Relaxed surfaces of MoMgS4 (P-42m)

Miller indices refer to the conventional cell with roughly a = 5.5 Å, c = 5.0 Å. A slab's termination, or an adsorbate's site, needn't be the most stable one. Unless it was free, the lattice is the bulk crystal's, which may come from another functional.

A (001) slab (3 Mg, 3 Mo and 12 S atoms), relaxed in r2SCAN+rVV10:
18
Lattice="5.3183 0 0 0 5.3183 0 0 0 28.0757" pbc="T T F"
S 4.1 1.219 7.231
S 1.219 4.1 7.231
Mo 0 0 8.581
Mg 2.659 2.659 8.59
S 1.215 1.215 9.941
S 4.103 4.103 9.941
S 4.101 1.217 12.682
S 1.217 4.101 12.682
Mo 0 0 14.038
Mg 2.659 2.659 14.038
S 1.217 1.217 15.394
S 4.101 4.101 15.394
S 4.103 1.215 18.134
S 1.215 4.103 18.134
Mo 0 0 19.495
Mg 2.659 2.659 19.485
S 1.219 1.219 20.845
S 4.1 4.1 20.845

A (001) slab (4 Mg, 4 Mo and 16 S atoms), relaxed in r2SCAN+rVV10 with the first 8 atoms held:
24
Lattice="5.3183 0 0 0 5.3183 0 0 0 33.455" pbc="T T F"
Mo 0 0 14.038
Mg 2.659 2.659 14.038
S 1.218 1.218 15.406
S 4.1 4.1 15.406
S 4.1 1.218 18.049
S 1.218 4.1 18.049
Mo 0 0 19.417
Mg 2.659 2.659 19.417
S 4.1 1.219 7.231
S 1.219 4.1 7.231
Mo 0 0 8.581
Mg 2.659 2.659 8.59
S 1.215 1.215 9.941
S 4.103 4.103 9.941
S 4.101 1.217 12.682
S 1.217 4.101 12.682
S 1.217 1.217 20.773
S 4.101 4.101 20.773
S 4.103 1.215 23.514
S 1.215 4.103 23.514
Mo 0 0 24.874
Mg 2.659 2.659 24.865
S 1.219 1.219 26.224
S 4.1 4.1 26.224
